Relaxed structures: Cmcm ZrSi2(010) on Fd-3m Bi2Ir2O7(100)

4 cells of ZrSi2(010) on 1 of Bi2Ir2O7(100), with [001] along [011]; the film is strained by −0.5% and −1.0% in the plane and +0.8% along its normal. The learned potential PET-MAD placed the film on the substrate, for up to three pairs of terminations. DFT then relaxed up to 6 Å on each side of the interface, with the rest of the substrate held and the rest of the film rigid, and the same atoms of each slab alone.

The strained slab of Cmcm ZrSi2(010) alone (32 Si and 16 Zr atoms), relaxed in r2SCAN+rVV10:
48
Lattice="7.2885 0 0 0 7.2885 0 0 0 26.88" pbc="T T F"
Si 4.787 2.548 6.558
Zr 3.049 0.811 7.64
Zr 6.526 0.811 7.64
Zr 3.049 4.286 7.64
Zr 6.525 4.285 7.64
Si 1.143 6.192 7.578
Si 1.143 2.549 8.433
Si 4.787 6.193 8.376
Si 3.129 2.548 9.72
Si 6.446 2.548 9.72
Si 2.835 6.193 9.684
Si 6.74 6.193 9.684
Zr 4.787 0.637 10.685
Zr 1.143 0.797 10.663
Zr 1.143 4.3 10.663
Zr 4.787 4.459 10.685
Si 2.966 0.725 12.82
Si 6.61 0.725 12.82
Si 1.143 2.549 12.822
Si 4.787 2.549 12.822
Si 2.966 4.37 12.82
Si 6.61 4.37 12.82
Si 1.143 6.194 12.822
Si 4.787 6.194 12.822
Zr 2.965 2.547 14.97
Zr 6.609 2.547 14.97
Zr 2.965 6.191 14.97
Zr 6.609 6.191 14.97
Si 1.143 0.725 15.782
Si 4.788 0.725 15.782
Si 1.143 4.37 15.782
Si 4.788 4.37 15.782
Si 2.967 0.724 17.339
Si 6.611 0.724 17.339
Si 2.967 4.368 17.339
Si 6.611 4.368 17.339
Zr 1.144 2.547 18.096
Zr 4.788 2.547 18.096
Zr 1.144 6.191 18.096
Zr 4.788 6.191 18.096
Si 1.141 0.722 20.28
Si 4.785 0.722 20.28
Si 2.97 2.551 20.281
Si 6.614 2.551 20.281
Si 1.141 4.367 20.28
Si 4.785 4.367 20.28
Si 2.97 6.195 20.281
Si 6.614 6.195 20.281
